Relaxed structures from a DFT study of interstitial Li at the intrinsic stacking fault on (111) in ZnTe (F-43m)

They can include metastable forms and reference structures, such as a clean host or a free molecule. Learned potentials proposed many of the starting structures, and made any amorphous part.

A guest at one site (LiTe96Zn96, charge +1), relaxed in r2SCAN:
193
Lattice="12.9704 -7.4884 0 0 14.9769 0 0 0 28.2747" pbc="T T T"
Te 6.485 -3.743 2.62
Te 10.809 -3.746 2.62
Te 0 0 2.615
Te 4.323 -0.001 2.617
Te 8.646 0 2.615
Te 2.16 3.745 2.617
Te 6.485 3.745 2.617
Te 10.807 3.743 2.62
Te 0.001 7.488 2.62
Te 4.323 7.488 2.615
Te 8.645 7.488 2.62
Te 2.161 11.234 2.62
Zn 8.646 -4.992 3.493
Zn 2.16 -1.246 3.492
Zn 6.486 -1.246 3.492
Zn 10.807 -1.248 3.487
Zn 0.001 2.494 3.492
Zn 4.323 2.496 3.481
Zn 8.645 2.494 3.492
Zn 2.164 6.24 3.492
Zn 6.482 6.24 3.492
Zn 10.809 6.241 3.487
Zn 0 9.985 3.493
Zn 4.323 9.984 3.487
Te 8.646 -4.992 6.149
Te 10.803 -1.245 6.141
Te 4.323 2.496 6.141
Te 10.813 6.243 6.141
Te -0.001 9.985 6.149
Te 4.323 9.979 6.141
Te 2.159 -1.245 6.15
Te 6.486 -1.245 6.15
Te 0.001 2.493 6.15
Te 8.644 2.493 6.15
Te 2.165 6.24 6.15
Te 6.481 6.24 6.15
Zn 8.648 -2.498 7.022
Zn 12.966 -2.494 6.996
Zn 10.81 1.248 7.022
Zn 2.168 1.252 7.013
Zn 6.478 1.252 7.013
Zn 4.323 4.985 7.013
Zn 8.65 4.995 6.996
Zn 12.968 4.991 7.022
Zn 2.16 8.738 7.022
Zn 6.485 8.738 7.022
Zn 10.806 8.736 7.022
Zn 4.323 12.476 6.997
Te 10.818 -6.235 9.676
Te 8.637 -2.491 9.676
Te 12.922 -2.469 9.656
Te 2.172 1.254 9.693
Te 6.474 1.254 9.693
Te 10.798 1.253 9.676
Te 4.323 4.98 9.693
Te 8.694 5.02 9.656
Te 2.161 8.725 9.676
Te 6.484 8.725 9.676
Te 4.323 12.426 9.656
Te 0.009 12.486 9.676
Zn 4.323 -0.109 10.53
Zn 2.067 3.799 10.53
Zn 6.579 3.799 10.53
Zn 10.786 -3.747 10.571
Zn 8.653 -0.004 10.585
Zn 12.962 0.021 10.571
Zn 10.83 3.741 10.571
Zn 4.323 7.496 10.585
Zn 8.655 7.509 10.571
Zn 12.963 7.485 10.585
Zn 2.148 11.215 10.571
Zn 6.499 11.215 10.571
Li 4.323 2.496 11.704
Te 10.802 -3.75 13.225
Te 6.493 -3.747 13.225
Te 4.323 -0.011 13.227
Te 8.654 -0.005 13.233
Te 2.152 3.749 13.227
Te 6.494 3.749 13.227
Te 10.814 3.738 13.225
Te 0.001 7.497 13.225
Te 4.323 7.497 13.233
Te 8.644 7.497 13.225
Te 12.962 7.484 13.233
Te 2.153 11.23 13.225
Zn 8.647 -2.498 14.139
Zn 12.914 -2.464 14.143
Zn 2.135 1.233 14.149
Zn 6.51 1.233 14.149
Zn 10.81 1.248 14.139
Zn 4.323 5.022 14.149
Zn 8.702 5.024 14.143
Zn 12.969 4.99 14.139
Zn 2.16 8.738 14.139
Zn 6.486 8.738 14.139
Zn 10.806 8.736 14.139
Zn 4.323 12.416 14.143
Te 10.808 -6.241 16.782
Te 4.323 -2.495 16.779
Te 8.647 -2.497 16.782
Te 2.161 1.248 16.783
Te 6.486 1.248 16.783
Te 10.809 1.248 16.782
Te 0.001 4.991 16.779
Te 4.323 4.993 16.783
Te 8.645 4.991 16.779
Te 2.161 8.737 16.782
Te 6.485 8.737 16.782
Te -0.001 12.48 16.782
Zn 6.487 -3.745 17.674
Zn 10.807 -3.746 17.674
Zn 4.323 0.001 17.674
Zn 8.652 -0.003 17.675
Zn 2.162 3.744 17.674
Zn 6.484 3.744 17.674
Zn 10.81 3.742 17.674
Zn 0.001 7.49 17.674
Zn 4.323 7.494 17.676
Zn 8.646 7.491 17.674
Zn 12.965 7.486 17.676
Zn 2.159 11.232 17.674
Te 6.484 -3.744 20.311
Te 10.809 -3.744 20.311
Te 0 0 20.312
Te 4.323 -0.001 20.31
Te 8.646 0 20.312
Te 2.161 3.744 20.31
Te 6.485 3.744 20.31
Te 10.808 3.745 20.311
Te -0.001 7.488 20.311
Te 4.323 7.488 20.312
Te 8.647 7.488 20.311
Te 2.162 11.233 20.311
Zn 8.647 -4.992 21.194
Zn 12.969 -4.992 21.196
Zn 2.161 -1.249 21.196
Zn 6.485 -1.249 21.196
Zn 10.808 -1.248 21.196
Zn 4.323 2.496 21.193
Zn 8.648 2.496 21.196
Zn 2.161 6.241 21.196
Zn 6.485 6.241 21.196
Zn 10.809 6.24 21.196
Zn 0 9.984 21.194
Zn 4.323 9.984 21.196
Te 8.646 -4.992 23.837
Te 2.162 -1.248 23.838
Te 6.484 -1.248 23.838
Te 10.808 -1.248 23.838
Te -0.001 2.496 23.838
Te 4.323 2.496 23.835
Te 8.646 2.496 23.838
Te 2.161 6.24 23.838
Te 6.485 6.24 23.838
Te 10.809 6.24 23.838
Te 0 9.984 23.837
Te 4.323 9.984 23.838
Zn 10.808 -6.24 24.718
Zn 4.323 -2.497 24.719
Zn 8.646 -2.497 24.718
Zn 2.162 1.248 24.717
Zn 6.484 1.248 24.717
Zn 10.809 1.248 24.718
Zn -0.001 4.992 24.719
Zn 4.323 4.992 24.717
Zn 8.647 4.992 24.719
Zn 2.161 8.737 24.718
Zn 6.485 8.737 24.718
Zn 0 12.48 24.718
Te 10.807 -6.241 27.365
Te 4.323 -2.497 27.365
Te 8.647 -2.497 27.365
Te 2.162 1.248 27.364
Te 6.484 1.248 27.364
Te 10.809 1.248 27.365
Te -0.001 4.992 27.365
Te 4.323 4.991 27.364
Te 8.647 4.992 27.365
Te 2.161 8.737 27.365
Te 6.485 8.737 27.365
Te -0.001 12.48 27.365
Zn 6.485 -3.744 28.243
Zn 10.809 -3.745 28.243
Zn 0 0 28.239
Zn 4.323 -0.001 28.24
Zn 8.646 0 28.239
Zn 2.161 3.744 28.24
Zn 6.485 3.744 28.24
Zn 10.808 3.743 28.243
Zn 0 7.488 28.243
Zn 4.323 7.488 28.239
Zn 8.646 7.488 28.243
Zn 2.161 11.233 28.243

A guest at one site (LiTe96Zn96, charge +1), relaxed in r2SCAN:
193
Lattice="12.9704 -7.4884 0 0 14.9769 0 0 0 28.2747" pbc="T T T"
Te 6.486 -3.739 2.636
Te 10.809 -3.738 2.633
Te 0 0.006 2.635
Te 4.324 0.006 2.635
Te 8.647 0.006 2.633
Te 10.807 3.75 2.636
Te 2.162 3.752 2.636
Te 6.485 3.751 2.633
Te 0 7.494 2.633
Te 4.324 7.494 2.633
Te 8.647 7.494 2.633
Te 2.162 11.239 2.635
Zn 8.649 -4.987 3.514
Zn 2.162 -1.242 3.515
Zn 6.486 -1.242 3.514
Zn 10.809 -1.242 3.514
Zn 0 2.503 3.514
Zn 4.324 2.503 3.514
Zn 8.645 2.501 3.514
Zn 2.162 6.249 3.514
Zn 6.485 6.247 3.514
Zn 10.808 6.247 3.514
Zn 0 9.99 3.514
Zn 4.324 9.99 3.514
Te 8.648 -4.987 6.161
Te 2.162 -1.242 6.162
Te 6.485 -1.242 6.161
Te 10.809 -1.242 6.162
Te 0 2.502 6.161
Te 4.323 2.502 6.161
Te 8.646 2.502 6.161
Te 2.162 6.248 6.161
Te 6.485 6.247 6.162
Te 10.809 6.247 6.161
Te 0 9.991 6.161
Te 4.323 9.991 6.161
Zn 10.809 -6.234 7.037
Zn 4.324 -2.49 7.036
Zn 8.646 -2.491 7.036
Zn 2.162 1.255 7.036
Zn 6.485 1.254 7.037
Zn 10.808 1.255 7.036
Zn 0.001 4.998 7.036
Zn 4.323 4.998 7.036
Zn 8.648 4.998 7.036
Zn 2.162 8.743 7.037
Zn 6.485 8.744 7.036
Zn 0 12.487 7.036
Te 10.808 -6.234 9.688
Te 4.324 -2.49 9.689
Te 8.645 -2.491 9.687
Te 2.162 1.254 9.689
Te 6.486 1.255 9.688
Te 10.809 1.257 9.687
Te 0.002 4.997 9.687
Te 4.322 4.997 9.687
Te 8.649 4.998 9.687
Te 2.162 8.742 9.688
Te 6.484 8.745 9.687
Te 0 12.487 9.689
Zn 6.484 -3.737 10.571
Zn 10.808 -3.736 10.562
Zn 0 0.006 10.562
Zn 4.324 0.006 10.562
Zn 8.649 0.006 10.562
Zn 12.969 0.004 10.562
Zn 2.162 3.749 10.571
Zn 6.486 3.753 10.562
Zn 10.81 3.751 10.571
Zn 4.325 7.493 10.562
Zn 8.645 7.494 10.562
Zn 2.162 11.239 10.562
Te 12.967 -7.48 13.232
Te 6.481 -3.736 13.239
Te 10.805 -3.733 13.226
Te 4.327 0.008 13.232
Te 8.654 0.006 13.226
Te 12.967 0 13.226
Te 2.162 3.746 13.239
Te 6.488 3.756 13.226
Te 10.812 3.752 13.239
Te 4.327 7.489 13.226
Te 8.64 7.494 13.226
Te 2.162 11.235 13.232
Zn 10.798 -6.229 14.089
Zn 4.316 -2.486 14.102
Zn 8.645 -2.487 14.116
Zn 12.968 -2.493 14.116
Zn 2.161 1.246 14.102
Zn 6.495 1.26 14.089
Zn 10.812 1.254 14.116
Zn 4.325 4.995 14.116
Zn 8.648 5.002 14.116
Zn 2.161 8.731 14.09
Zn 6.481 8.742 14.116
Zn 0.006 12.491 14.102
Te 10.753 -6.202 16.758
Te 4.316 -2.485 16.79
Te 8.638 -2.483 16.778
Te 12.968 -2.501 16.778
Te 2.162 1.245 16.79
Te 6.54 1.286 16.758
Te 10.819 1.258 16.778
Te 4.325 4.988 16.778
Te 8.655 5.006 16.778
Te 2.162 8.679 16.758
Te 6.475 8.746 16.778
Te 0.008 12.492 16.79
Zn 12.862 -7.419 17.63
Zn 4.432 0.069 17.63
Zn 2.162 11.114 17.63
Zn 6.499 -3.746 17.687
Zn 10.8 -3.714 17.682
Zn 8.672 0.001 17.682
Zn 12.954 -0.013 17.682
Zn 10.796 3.743 17.687
Zn 2.162 3.766 17.687
Zn 6.494 3.775 17.682
Zn 4.34 7.476 17.682
Zn 8.622 7.49 17.682
Li 2.162 -1.242 18.551
Te 6.495 -3.744 20.321
Te 10.81 -3.739 20.32
Te 0.006 0.003 20.312
Te 4.317 0.003 20.312
Te 8.645 0.005 20.32
Te 6.483 3.749 20.32
Te 10.799 3.745 20.321
Te 2.162 3.761 20.321
Te 0 7.496 20.32
Te 4.323 7.496 20.32
Te 8.649 7.493 20.32
Te 2.162 11.246 20.313
Zn 8.657 -4.992 21.218
Zn 6.5 -1.259 21.212
Zn 10.809 -1.242 21.216
Zn 0.008 2.524 21.212
Zn 4.316 2.524 21.212
Zn 8.636 2.496 21.218
Zn 12.948 2.498 21.212
Zn 6.485 6.246 21.216
Zn 10.794 6.229 21.212
Zn 2.162 6.258 21.218
Zn 4.346 9.986 21.212
Zn 2.162 -1.242 21.335
Te 12.968 -4.988 23.848
Te 6.485 -1.239 23.848
Te 4.326 2.501 23.848
Te 10.809 6.249 23.848
Te 0.003 9.989 23.848
Te 4.321 9.989 23.848
Te 8.646 -4.986 23.854
Te 2.162 -1.242 23.917
Te 10.809 -1.242 23.852
Te 8.648 2.503 23.854
Te 2.162 6.245 23.854
Te 6.485 6.247 23.852
Zn 10.805 -6.232 24.743
Zn 8.648 -2.49 24.74
Zn 6.488 1.256 24.743
Zn 10.808 1.253 24.74
Zn -0.001 5 24.74
Zn 4.325 5 24.74
Zn 8.645 4.999 24.74
Zn 2.162 8.739 24.743
Zn 6.486 8.741 24.74
Zn 4.347 -2.503 24.755
Zn 2.162 1.281 24.755
Zn 12.947 4.985 24.755
Te 10.808 -6.234 27.381
Te 4.326 -2.492 27.389
Te 8.646 -2.489 27.379
Te 2.162 1.258 27.389
Te 6.486 1.254 27.381
Te 10.809 1.255 27.379
Te 0 4.998 27.379
Te 4.324 4.998 27.379
Te 8.647 4.999 27.379
Te 12.967 4.997 27.389
Te 2.162 8.742 27.381
Te 6.484 8.743 27.379
Zn 12.968 -7.481 28.267
Zn 6.49 -3.741 28.27
Zn 10.808 -3.737 28.264
Zn 4.326 0.008 28.267
Zn 8.648 0.006 28.264
Zn 10.804 3.748 28.27
Zn 2.162 3.756 28.27
Zn 6.486 3.752 28.264
Zn -0.001 7.494 28.264
Zn 4.324 7.494 28.264
Zn 8.646 7.494 28.264
Zn 2.162 11.236 28.267
